Relaxed structures from a DFT study of a proton bound to N at the 180° domain wall on (10-10) in wurtzite AlN

They can include metastable forms and reference structures, such as a clean host or a free molecule. Learned potentials proposed many of the starting structures, and made any amorphous part.

The defect with the wall at one place (Al108HN108, charge +1), relaxed in r2SCAN+rVV10:
217
Lattice="9.9454 0 0 0 9.3111 0 -0.0006 1.5534 24.2525" pbc="T T T"
N 2.71 2.24 0.942
N 7.683 2.24 0.94
Al 9.602 2.24 0.95
N 2.709 5.344 0.944
N 7.682 5.344 0.941
N 2.71 8.448 0.942
N 7.683 8.448 0.94
Al 4.63 2.24 0.952
Al 4.629 5.344 0.954
Al 9.602 5.344 0.951
Al 4.63 8.448 0.952
Al 9.602 8.448 0.95
N 0.24 0.689 1.813
Al 2.128 0.689 1.805
N 5.214 0.689 1.814
Al 7.101 0.689 1.804
N 0.24 3.792 1.813
Al 2.127 3.792 1.806
N 5.214 3.792 1.815
Al 7.101 3.792 1.804
N 0.24 6.896 1.814
Al 2.127 6.896 1.806
N 5.214 6.896 1.815
Al 7.101 6.896 1.804
N 2.72 0.689 3.602
Al 4.616 0.689 3.608
N 7.693 0.689 3.601
Al 9.589 0.689 3.608
N 2.72 3.792 3.603
Al 4.616 3.792 3.609
N 7.693 3.792 3.602
Al 9.588 3.792 3.609
N 2.72 6.896 3.603
Al 4.616 6.896 3.609
N 7.693 6.896 3.602
Al 9.588 6.896 3.609
N 0.234 2.24 4.497
Al 2.129 2.24 4.488
N 5.206 2.24 4.497
Al 7.102 2.24 4.487
N 0.234 5.344 4.497
Al 2.129 5.344 4.487
N 5.206 5.344 4.496
Al 7.102 5.344 4.487
N 0.234 8.448 4.497
Al 2.129 8.448 4.487
N 5.206 8.448 4.496
Al 7.102 8.448 4.487
N 2.727 2.241 6.286
Al 4.614 2.241 6.291
N 7.7 2.24 6.285
Al 9.586 2.241 6.292
N 2.726 5.344 6.285
Al 4.614 5.344 6.29
N 7.7 5.344 6.285
Al 9.586 5.344 6.291
N 2.726 8.448 6.285
Al 4.614 8.448 6.29
N 7.7 8.449 6.285
Al 9.586 8.449 6.291
Al 2.142 0.689 7.146
Al 7.116 0.689 7.146
Al 2.142 3.793 7.146
Al 7.116 3.792 7.146
Al 2.141 6.896 7.144
Al 7.118 6.896 7.144
N 0.222 0.689 7.159
N 5.196 0.689 7.156
N 0.222 3.792 7.159
N 5.196 3.793 7.156
N 0.221 6.896 7.157
N 5.197 6.896 7.152
Al 0.321 0.69 9.03
N 2.241 0.689 9.031
Al 5.294 0.688 9.024
N 7.213 0.689 9.033
Al 0.321 3.792 9.03
N 2.241 3.793 9.031
Al 5.294 3.794 9.024
N 7.213 3.792 9.033
Al 0.32 6.896 9.027
N 2.238 6.896 9.028
Al 5.294 6.896 9.019
N 7.214 6.896 9.031
Al 2.824 2.241 9.878
N 4.712 2.241 9.899
Al 7.797 2.241 9.885
N 9.684 2.241 9.91
Al 2.822 5.347 9.88
N 4.711 5.348 9.896
Al 7.798 5.344 9.884
N 9.684 5.344 9.905
Al 2.822 8.446 9.88
N 4.71 8.445 9.896
Al 7.798 8.448 9.884
N 9.684 8.449 9.905
Al 0.34 2.241 11.692
N 2.232 2.241 11.689
Al 5.321 2.241 11.674
N 7.215 2.241 11.701
Al 0.338 5.35 11.686
N 2.231 5.349 11.69
N 7.213 5.342 11.695
Al 5.32 5.356 11.67
Al 0.337 8.443 11.686
N 2.231 8.444 11.69
Al 5.32 8.437 11.67
N 7.213 8.45 11.695
Al 2.825 3.796 12.552
N 4.713 3.799 12.552
Al 7.803 3.791 12.585
N 9.705 3.794 12.605
Al 2.823 6.897 12.581
N 4.728 6.896 12.593
Al 7.799 6.896 12.582
N 9.695 6.896 12.591
Al 2.825 9.997 12.552
N 4.713 9.994 12.552
Al 7.802 10.002 12.585
N 9.705 9.999 12.605
Al 5.24 3.895 14.318
Al 5.241 9.898 14.318
Al 0.42 3.838 14.355
N 2.316 3.793 14.381
N 7.155 3.821 14.367
Al 0.334 6.897 14.377
N 2.229 6.897 14.38
Al 5.327 6.897 14.38
N 7.223 6.896 14.387
Al 0.421 9.955 14.355
N 2.316 10 14.381
N 7.153 9.972 14.367
N 0.009 2.241 15.284
Al 2.89 2.241 15.282
N 4.888 2.241 15.281
Al 6.98 2.241 15.28
H 8.944 2.242 15.299
Al 7.807 5.34 15.282
N 9.708 5.333 15.275
Al 2.827 5.368 15.293
N 4.715 5.372 15.296
Al 2.827 8.426 15.293
N 4.715 8.421 15.296
Al 7.807 8.453 15.282
N 9.708 8.46 15.275
Al 0.424 2.241 17.134
N 2.319 2.241 17.076
N 7.156 2.241 17.104
Al 0.341 5.346 17.079
N 2.236 5.348 17.075
N 7.218 5.34 17.069
Al 5.322 5.355 17.088
Al 0.341 8.448 17.079
N 2.236 8.446 17.075
Al 5.322 8.439 17.088
N 7.219 8.453 17.069
Al 5.244 2.241 17.204
Al 2.829 3.817 17.996
N 4.716 3.822 17.997
Al 7.806 3.793 17.973
N 9.708 3.782 17.965
Al 2.828 6.897 17.983
N 4.727 6.897 17.977
Al 7.801 6.897 17.976
N 9.696 6.897 17.966
Al 2.829 9.977 17.996
N 4.716 9.972 17.997
Al 7.806 10.001 17.974
N 9.708 10.012 17.965
Al 0.334 3.795 19.782
N 2.232 3.795 19.768
Al 5.317 3.804 19.796
N 7.215 3.794 19.759
Al 0.338 6.897 19.771
N 2.236 6.897 19.764
Al 5.311 6.897 19.78
N 7.209 6.897 19.759
Al 0.334 9.999 19.782
N 2.232 9.999 19.768
Al 5.317 9.99 19.796
N 7.215 10 19.759
Al 2.826 2.241 20.665
N 4.724 2.241 20.658
Al 7.801 2.241 20.662
N 9.694 2.241 20.659
Al 2.825 5.348 20.668
N 4.721 5.349 20.668
Al 7.801 5.348 20.661
N 9.694 5.347 20.657
Al 2.825 8.447 20.668
N 4.721 8.444 20.668
Al 7.801 8.446 20.662
N 9.694 8.447 20.657
N 2.226 2.242 22.448
N 7.198 2.242 22.446
N 7.199 5.346 22.446
N 7.199 8.449 22.446
Al 0.339 2.242 22.467
Al 5.311 2.242 22.469
Al 0.337 5.346 22.466
N 2.224 5.346 22.45
Al 5.311 5.347 22.473
Al 0.337 8.448 22.466
N 2.224 8.448 22.45
Al 5.311 8.447 22.473
Al 2.808 3.794 23.322
N 4.727 3.794 23.322
Al 7.781 3.794 23.32
N 9.7 3.794 23.32
Al 2.808 6.897 23.325
N 4.727 6.897 23.326
Al 7.781 6.897 23.321
N 9.7 6.897 23.321
Al 2.808 10.001 23.322
N 4.727 10.001 23.322
Al 7.781 10.001 23.32
N 9.7 10.001 23.32

The defect with the wall at one place (Al108HN108, charge +1), relaxed in r2SCAN+rVV10:
217
Lattice="9.9454 0 0 0 9.3111 0 -0.0006 1.5534 24.2525" pbc="T T T"
N 2.726 2.241 0.94
Al 4.645 2.241 0.928
N 7.702 2.241 0.937
Al 9.62 2.241 0.936
N 2.727 5.345 0.941
Al 4.646 5.344 0.933
N 7.699 5.344 0.94
Al 9.618 5.345 0.938
N 2.727 8.448 0.941
Al 4.646 8.449 0.933
N 7.699 8.449 0.94
Al 9.618 8.448 0.938
N 0.256 0.688 1.814
Al 2.142 0.689 1.793
N 5.229 0.692 1.805
Al 7.118 0.692 1.789
N 0.256 3.793 1.814
Al 2.142 3.793 1.792
N 5.229 3.789 1.805
Al 7.118 3.79 1.789
N 0.256 6.896 1.819
Al 2.142 6.896 1.794
N 5.228 6.896 1.808
Al 7.116 6.896 1.787
N 2.727 0.687 3.604
Al 4.62 0.7 3.579
N 7.708 0.693 3.599
Al 9.602 0.694 3.595
N 2.726 3.795 3.604
Al 4.62 3.782 3.578
N 7.708 3.788 3.599
Al 9.602 3.787 3.595
N 2.725 6.897 3.61
Al 4.619 6.896 3.583
N 7.708 6.896 3.598
Al 9.6 6.896 3.6
N 0.245 2.241 4.499
Al 2.141 2.241 4.49
N 5.212 2.241 4.502
Al 7.117 2.241 4.49
N 0.234 5.343 4.514
Al 2.137 5.346 4.494
N 5.226 5.338 4.461
Al 7.115 5.341 4.461
N 0.234 8.449 4.514
Al 2.137 8.447 4.494
N 5.227 8.454 4.461
Al 7.115 8.452 4.461
Al 4.699 5.243 6.227
Al 4.699 8.551 6.227
N 2.716 2.241 6.296
Al 4.612 2.241 6.289
N 7.71 2.241 6.288
Al 9.606 2.241 6.285
N 2.785 5.317 6.276
N 7.623 5.345 6.29
Al 9.518 5.299 6.263
N 7.624 8.448 6.29
N 2.786 8.477 6.276
Al 9.52 8.493 6.264
N 0.231 0.678 7.184
Al 2.132 0.685 7.191
N 5.225 0.717 7.204
Al 7.113 0.712 7.202
N 0.231 3.804 7.184
Al 2.132 3.798 7.191
N 5.224 3.766 7.204
Al 7.112 3.77 7.201
H 0.996 6.889 7.206
Al 2.959 6.897 7.189
N 5.051 6.897 7.19
Al 7.049 6.897 7.19
N 9.931 6.896 7.192
N 2.721 0.685 8.978
Al 4.618 0.699 8.996
N 7.703 0.693 8.984
Al 9.599 0.691 8.988
N 2.721 3.798 8.978
Al 4.617 3.784 8.996
N 7.703 3.79 8.984
Al 9.599 3.793 8.988
N 2.784 6.897 9.013
N 7.62 6.897 8.985
Al 9.516 6.897 9.042
Al 4.696 6.897 9.113
N 0.243 2.242 9.875
Al 2.138 2.242 9.885
N 5.212 2.242 9.885
Al 7.112 2.242 9.892
Al 2.133 5.346 9.882
N 5.224 5.317 9.906
Al 7.11 5.322 9.904
N 0.232 5.356 9.874
N 0.231 8.438 9.874
Al 2.133 8.449 9.883
N 5.224 8.477 9.906
Al 7.11 8.473 9.904
N 2.731 2.242 11.668
Al 4.629 2.242 11.688
N 7.703 2.242 11.673
Al 9.602 2.242 11.68
N 2.725 5.345 11.668
Al 4.622 5.335 11.704
N 7.708 5.345 11.677
Al 9.605 5.343 11.69
N 2.725 8.45 11.668
Al 4.622 8.46 11.705
N 7.708 8.45 11.677
Al 9.605 8.452 11.69
N 0.246 3.792 12.566
Al 2.139 3.791 12.57
N 5.219 3.789 12.577
Al 7.114 3.791 12.577
N 0.245 6.897 12.568
Al 2.139 6.898 12.571
N 5.216 6.897 12.567
Al 7.113 6.897 12.573
N 0.246 10.003 12.566
Al 2.139 10.004 12.57
N 5.219 10.006 12.577
Al 7.114 10.004 12.577
N 2.741 3.794 14.355
Al 4.628 3.792 14.381
N 7.715 3.793 14.359
Al 9.602 3.793 14.375
N 2.742 6.898 14.355
Al 4.629 6.898 14.378
N 7.713 6.897 14.357
Al 9.601 6.898 14.376
N 2.741 10.002 14.355
Al 4.628 10.003 14.381
N 7.715 10.002 14.359
Al 9.602 10.002 14.375
N 0.24 2.242 15.229
Al 2.158 2.242 15.229
N 5.212 2.242 15.235
Al 7.132 2.242 15.233
N 0.239 5.346 15.228
Al 2.158 5.346 15.229
N 5.212 5.346 15.231
Al 7.131 5.346 15.231
N 0.239 8.45 15.228
Al 2.158 8.45 15.229
N 5.212 8.45 15.231
Al 7.131 8.45 15.231
Al 0.338 2.242 17.112
N 2.257 2.242 17.102
Al 5.311 2.242 17.115
N 7.231 2.242 17.105
Al 0.337 5.346 17.111
N 2.257 5.346 17.101
Al 5.31 5.346 17.113
N 7.23 5.346 17.103
Al 0.338 8.45 17.111
N 2.257 8.45 17.101
Al 5.31 8.449 17.113
N 7.23 8.449 17.103
Al 2.839 3.794 17.966
N 4.726 3.794 17.976
Al 7.813 3.794 17.967
N 9.699 3.794 17.975
Al 2.839 6.898 17.965
N 4.726 6.898 17.975
Al 7.812 6.898 17.966
N 9.699 6.898 17.974
Al 2.839 10.001 17.965
N 4.726 10.001 17.976
Al 7.813 10.001 17.967
N 9.699 10.001 17.975
Al 0.351 3.794 19.77
N 2.247 3.794 19.763
Al 5.324 3.794 19.77
N 7.22 3.794 19.764
Al 0.351 6.898 19.77
N 2.247 6.898 19.763
Al 5.324 6.898 19.77
N 7.22 6.898 19.764
Al 0.351 10.001 19.77
N 2.247 10.001 19.763
Al 5.324 10.001 19.77
N 7.22 10.001 19.764
Al 2.837 2.242 20.648
Al 7.81 2.242 20.648
Al 2.837 5.346 20.648
Al 7.81 5.346 20.648
Al 2.837 8.45 20.648
Al 7.81 8.45 20.649
N 4.733 2.242 20.657
N 9.706 2.242 20.658
N 4.733 5.346 20.657
N 9.706 5.346 20.658
N 4.733 8.45 20.658
N 9.706 8.45 20.659
N 2.24 2.242 22.446
N 7.213 2.242 22.447
N 2.24 5.347 22.446
N 7.213 5.346 22.447
N 2.24 8.45 22.447
N 7.213 8.45 22.448
Al 0.353 2.242 22.453
Al 5.326 2.242 22.451
Al 0.353 5.347 22.453
Al 5.326 5.346 22.451
Al 0.353 8.45 22.453
Al 5.326 8.45 22.452
Al 2.822 3.794 23.306
N 4.742 3.794 23.314
Al 7.799 3.794 23.305
N 9.719 3.794 23.319
Al 2.823 6.898 23.307
N 4.743 6.898 23.317
Al 7.798 6.898 23.307
N 9.717 6.898 23.321
Al 2.823 10.001 23.307
N 4.744 10.002 23.317
Al 7.798 10.002 23.307
N 9.718 10.001 23.321

The defect with the wall at one place (Al108HN108, charge +1), relaxed in r2SCAN+rVV10:
217
Lattice="9.9454 0 0 0 9.3111 0 -0.0006 1.5534 24.2525" pbc="T T T"
N 2.712 2.24 0.938
Al 4.631 2.241 0.943
N 7.684 2.24 0.938
Al 9.604 2.241 0.943
N 2.712 5.344 0.938
Al 4.632 5.345 0.944
N 7.684 5.344 0.938
Al 9.604 5.345 0.943
N 2.712 8.448 0.938
Al 4.632 8.449 0.944
N 7.684 8.448 0.938
Al 9.604 8.448 0.944
N 0.241 0.689 1.811
Al 2.129 0.689 1.798
N 5.214 0.689 1.812
Al 7.102 0.689 1.798
N 0.242 3.792 1.81
Al 2.129 3.792 1.798
N 5.215 3.792 1.811
Al 7.102 3.792 1.798
N 0.242 6.896 1.812
Al 2.129 6.896 1.798
N 5.214 6.897 1.812
Al 7.102 6.896 1.798
N 2.72 0.687 3.601
Al 4.616 0.687 3.603
N 7.693 0.686 3.601
Al 9.589 0.687 3.602
N 2.72 3.79 3.6
Al 4.616 3.791 3.603
N 7.692 3.79 3.6
Al 9.588 3.79 3.601
N 2.72 6.893 3.601
Al 4.616 6.894 3.603
N 7.693 6.894 3.601
Al 9.589 6.893 3.603
N 0.233 2.239 4.496
Al 2.129 2.239 4.482
N 5.205 2.239 4.497
Al 7.101 2.239 4.481
N 0.233 5.339 4.497
Al 2.129 5.341 4.483
N 5.205 5.342 4.496
Al 7.101 5.342 4.481
N 0.233 8.445 4.495
Al 2.129 8.445 4.482
N 5.206 8.446 4.497
Al 7.101 8.446 4.481
N 2.725 2.238 6.286
Al 4.612 2.238 6.288
N 7.697 2.237 6.284
Al 9.584 2.237 6.285
N 2.724 5.337 6.287
Al 4.612 5.34 6.288
N 7.698 5.339 6.284
Al 9.584 5.335 6.286
N 2.726 8.443 6.285
Al 4.614 8.444 6.288
N 7.698 8.444 6.285
Al 9.585 8.443 6.284
Al 2.143 0.685 7.139
Al 7.113 0.685 7.14
Al 2.14 3.786 7.149
Al 7.112 3.789 7.141
N 0.223 6.888 7.15
Al 2.144 6.89 7.14
Al 7.114 6.891 7.141
N 0.221 0.685 7.155
N 5.194 0.685 7.159
N 0.218 3.784 7.168
N 5.193 3.789 7.16
N 5.194 6.891 7.158
Al 0.322 0.681 9.015
N 2.238 0.68 9.03
Al 5.295 0.687 9.026
N 7.215 0.687 9.03
Al 0.318 3.781 9.035
N 2.233 3.782 9.041
Al 5.29 3.79 9.027
N 7.214 3.789 9.028
Al 0.318 6.872 9.008
N 2.237 6.887 9.031
Al 5.297 6.887 9.025
N 7.217 6.89 9.029
Al 2.818 2.23 9.888
N 4.703 2.237 9.906
Al 7.788 2.24 9.877
N 9.68 2.215 9.93
Al 2.822 5.337 9.89
N 4.711 5.34 9.907
Al 7.793 5.339 9.886
N 9.683 5.333 9.913
Al 2.843 8.44 9.866
N 4.72 8.443 9.899
Al 7.79 8.443 9.879
N 9.683 8.435 9.88
Al 0.415 8.362 11.593
N 2.215 2.216 11.711
Al 0.342 2.255 11.691
Al 5.295 2.256 11.688
N 7.195 2.267 11.68
Al 0.337 5.331 11.698
N 2.229 5.338 11.699
Al 5.312 5.342 11.694
N 7.211 5.347 11.693
N 2.265 8.443 11.686
Al 5.303 8.437 11.687
N 7.204 8.452 11.688
Al 2.819 3.79 12.597
N 4.715 3.794 12.593
Al 7.787 3.804 12.594
N 9.691 3.768 12.603
Al 2.838 6.882 12.594
N 4.73 6.893 12.592
Al 7.786 6.895 12.584
N 9.7 6.912 12.585
N 9.658 9.911 12.64
Al 2.849 9.992 12.593
N 4.744 10.002 12.591
Al 7.642 10.032 12.569
H 9.356 9.066 13.156
Al 0.347 3.812 14.401
N 2.241 3.8 14.387
Al 5.316 3.803 14.388
N 7.214 3.803 14.382
Al 0.356 6.9 14.391
N 2.246 6.905 14.381
Al 5.321 6.9 14.388
N 7.221 6.909 14.378
N 2.272 10.013 14.39
Al 5.306 10.008 14.401
N 7.209 10.013 14.38
Al 0.422 10.058 14.517
Al 2.851 2.265 15.299
N 4.737 2.252 15.284
Al 7.795 2.256 15.291
N 9.699 2.271 15.3
Al 2.834 5.353 15.289
N 4.73 5.353 15.279
Al 7.8 5.356 15.286
N 9.699 5.361 15.277
Al 2.846 8.444 15.294
N 4.736 8.452 15.281
Al 7.79 8.458 15.292
N 9.703 8.475 15.261
N 7.215 2.25 17.073
Al 0.344 2.263 17.107
N 2.24 2.25 17.073
Al 5.318 2.251 17.087
Al 0.343 5.356 17.082
N 2.24 5.353 17.07
Al 5.315 5.353 17.08
N 7.213 5.354 17.069
Al 0.341 8.454 17.089
N 2.237 8.456 17.067
Al 5.317 8.455 17.085
N 7.216 8.458 17.071
Al 2.83 3.804 17.978
N 4.726 3.801 17.968
Al 7.798 3.805 17.978
N 9.695 3.81 17.974
Al 2.828 6.904 17.976
N 4.725 6.904 17.966
Al 7.798 6.903 17.976
N 9.696 6.907 17.964
Al 2.829 10.008 17.976
N 4.726 10.007 17.966
Al 7.8 10.01 17.978
N 9.699 10.01 17.965
Al 0.337 3.803 19.774
N 2.236 3.8 19.76
Al 5.309 3.8 19.77
N 7.208 3.8 19.76
Al 0.337 6.904 19.77
N 2.235 6.904 19.758
Al 5.309 6.903 19.769
N 7.208 6.904 19.759
Al 0.338 10.007 19.771
N 2.236 10.007 19.758
Al 5.31 10.007 19.77
N 7.209 10.007 19.759
Al 2.827 2.247 20.656
N 4.721 2.247 20.654
Al 7.799 2.248 20.656
N 9.694 2.248 20.654
Al 2.827 5.352 20.657
N 4.721 5.352 20.655
Al 7.798 5.352 20.657
N 9.693 5.354 20.656
Al 2.827 8.455 20.656
N 4.721 8.455 20.654
Al 7.799 8.455 20.656
N 9.694 8.456 20.654
N 2.226 2.245 22.443
N 7.199 2.245 22.444
N 2.226 5.35 22.444
N 7.198 5.349 22.444
N 2.226 8.453 22.443
N 7.199 8.453 22.443
Al 0.338 2.245 22.459
Al 5.311 2.245 22.458
Al 5.311 5.349 22.459
Al 0.338 5.35 22.46
Al 0.338 8.454 22.459
Al 5.311 8.453 22.458
Al 2.809 3.797 23.314
N 4.728 3.797 23.317
Al 7.781 3.797 23.314
N 9.701 3.797 23.317
Al 2.809 6.901 23.314
N 4.729 6.901 23.317
Al 7.781 6.901 23.314
N 9.701 6.902 23.317
Al 2.809 10.004 23.314
N 4.729 10.005 23.317
Al 7.781 10.004 23.314
N 9.701 10.005 23.317

The defect with the wall at one place (Al108HN108, charge +1), relaxed in r2SCAN+rVV10:
217
Lattice="9.9454 0 0 0 9.3111 0 -0.0006 1.5534 24.2525" pbc="T T T"
N 2.713 2.242 0.938
Al 4.633 2.242 0.942
N 7.686 2.242 0.939
Al 9.606 2.242 0.942
N 2.713 5.345 0.937
Al 4.633 5.345 0.942
N 7.686 5.345 0.939
Al 9.606 5.345 0.942
N 2.713 8.449 0.938
Al 4.633 8.449 0.943
N 7.686 8.449 0.939
Al 9.606 8.449 0.943
N 0.245 0.69 1.811
Al 2.132 0.69 1.799
N 5.218 0.69 1.811
Al 7.105 0.69 1.8
N 0.245 3.794 1.811
Al 2.132 3.794 1.798
N 5.218 3.793 1.811
Al 7.105 3.794 1.8
N 0.245 6.897 1.811
Al 2.133 6.897 1.798
N 5.218 6.897 1.811
Al 7.105 6.897 1.8
N 2.727 0.69 3.6
Al 4.622 0.69 3.602
N 7.7 0.69 3.602
Al 9.595 0.69 3.601
N 2.727 3.794 3.599
Al 4.622 3.794 3.602
N 7.699 3.794 3.602
Al 9.594 3.794 3.602
N 2.727 6.897 3.6
Al 4.622 6.897 3.602
N 7.699 6.897 3.602
Al 9.594 6.897 3.602
N 0.242 2.242 4.496
Al 2.141 2.242 4.486
N 5.214 2.242 4.496
Al 7.113 2.242 4.489
N 0.241 5.345 4.498
Al 2.14 5.345 4.487
N 5.214 5.345 4.496
Al 7.113 5.346 4.49
N 0.242 8.449 4.496
Al 2.141 8.449 4.486
N 5.214 8.449 4.496
Al 7.113 8.449 4.489
N 2.73 2.243 6.287
Al 4.629 2.243 6.283
N 7.703 2.241 6.291
Al 9.6 2.244 6.281
N 2.729 5.346 6.287
Al 4.628 5.346 6.283
N 7.702 5.346 6.292
Al 9.6 5.346 6.285
N 2.73 8.448 6.287
Al 4.629 8.448 6.283
N 7.703 8.45 6.291
Al 9.6 8.447 6.281
N 0.246 0.69 7.182
Al 2.142 0.69 7.161
N 5.218 0.69 7.185
Al 7.112 0.69 7.172
N 0.242 3.792 7.189
Al 2.138 3.795 7.167
N 5.216 3.794 7.185
Al 7.11 3.794 7.172
N 0.242 6.899 7.189
Al 2.138 6.896 7.167
N 5.216 6.897 7.185
Al 7.11 6.898 7.172
N 2.739 0.69 8.966
Al 4.627 0.69 8.97
N 7.715 0.69 8.984
Al 9.605 0.69 8.96
N 2.736 3.796 8.971
Al 4.625 3.798 8.973
N 7.708 3.791 8.978
Al 9.594 3.796 8.975
N 2.735 6.895 8.971
Al 4.625 6.893 8.973
N 7.708 6.901 8.978
Al 9.594 6.896 8.975
Al 2.173 2.241 9.821
N 5.197 2.243 9.848
Al 7.115 2.243 9.835
Al 2.153 5.346 9.834
N 5.205 5.346 9.85
Al 7.125 5.346 9.836
N 5.197 8.449 9.848
Al 7.115 8.448 9.835
Al 2.173 8.451 9.821
N 0.239 2.24 9.862
N 0.23 5.346 9.853
N 0.239 8.451 9.862
H 9.276 10.003 11.497
N 7.211 2.242 11.727
N 2.278 2.251 11.718
Al 5.284 2.255 11.717
Al 0.407 2.358 11.712
Al 0.328 5.346 11.723
N 2.245 5.346 11.721
Al 5.309 5.346 11.722
N 7.227 5.346 11.72
Al 0.407 8.334 11.712
N 2.278 8.441 11.718
Al 5.285 8.437 11.717
N 7.21 8.45 11.727
N 9.64 10.001 12.469
Al 2.847 3.811 12.595
N 4.723 3.8 12.599
Al 7.792 3.797 12.591
N 9.686 3.808 12.609
Al 2.847 6.881 12.595
N 4.723 6.892 12.599
Al 7.792 6.894 12.591
N 9.686 6.883 12.609
Al 2.852 10.002 12.577
N 4.735 10.002 12.6
Al 7.632 10.001 12.636
Al 0.341 3.808 14.404
N 2.231 3.797 14.381
Al 5.31 3.797 14.398
N 7.205 3.794 14.386
Al 0.341 6.885 14.403
N 2.231 6.895 14.381
Al 5.309 6.895 14.398
N 7.205 6.898 14.386
Al 0.336 10.002 14.428
N 2.207 10.002 14.353
Al 5.289 10.002 14.415
N 7.19 10.002 14.42
Al 2.812 2.248 15.28
N 4.707 2.244 15.281
N 9.682 2.237 15.256
Al 7.78 2.254 15.297
Al 2.822 5.346 15.29
N 4.718 5.346 15.282
Al 7.786 5.346 15.291
N 9.686 5.346 15.287
Al 2.812 8.444 15.28
N 4.707 8.449 15.281
Al 7.78 8.439 15.297
N 9.682 8.456 15.256
Al 0.328 2.242 17.08
N 2.222 2.241 17.062
Al 5.299 2.244 17.085
N 7.198 2.245 17.076
Al 0.331 5.346 17.086
N 2.227 5.346 17.071
Al 5.302 5.346 17.084
N 7.199 5.346 17.074
Al 5.299 8.449 17.085
N 7.199 8.448 17.076
Al 0.328 8.451 17.08
N 2.222 8.452 17.062
Al 2.815 3.794 17.972
N 4.711 3.794 17.968
Al 7.786 3.796 17.978
N 9.684 3.792 17.962
Al 2.815 6.899 17.972
N 4.711 6.899 17.968
Al 7.786 6.896 17.978
N 9.684 6.901 17.962
Al 2.814 10.002 17.971
N 4.711 10.002 17.966
Al 7.785 10.002 17.977
N 9.683 10.002 17.959
Al 0.328 3.793 19.766
N 2.226 3.794 19.756
Al 5.3 3.795 19.769
N 7.199 3.795 19.761
Al 0.328 6.9 19.766
N 2.226 6.899 19.756
Al 5.3 6.898 19.769
N 7.199 6.898 19.761
Al 0.327 10.002 19.765
N 2.226 10.002 19.755
Al 5.3 10.002 19.769
N 7.199 10.002 19.76
Al 2.819 2.242 20.654
N 4.713 2.243 20.654
Al 7.791 2.243 20.656
N 9.686 2.242 20.652
Al 2.818 5.346 20.653
N 4.713 5.346 20.654
Al 7.791 5.346 20.657
N 9.687 5.346 20.651
Al 2.819 8.451 20.654
N 4.713 8.45 20.654
Al 7.791 8.45 20.656
N 9.686 8.451 20.652
N 2.222 2.243 22.442
N 7.195 2.243 22.445
N 2.222 5.347 22.442
N 7.195 5.347 22.445
N 2.222 8.451 22.442
N 7.195 8.45 22.445
Al 0.335 2.243 22.456
Al 5.307 2.243 22.457
Al 0.335 5.347 22.455
Al 5.307 5.347 22.457
Al 0.334 8.451 22.456
Al 5.307 8.45 22.457
Al 2.807 3.795 23.313
N 4.726 3.795 23.316
Al 7.779 3.795 23.315
N 9.699 3.795 23.315
Al 2.807 6.899 23.313
N 4.726 6.898 23.316
Al 7.779 6.899 23.315
N 9.699 6.899 23.315
Al 2.807 10.002 23.313
N 4.726 10.002 23.316
Al 7.779 10.002 23.315
N 9.699 10.002 23.316
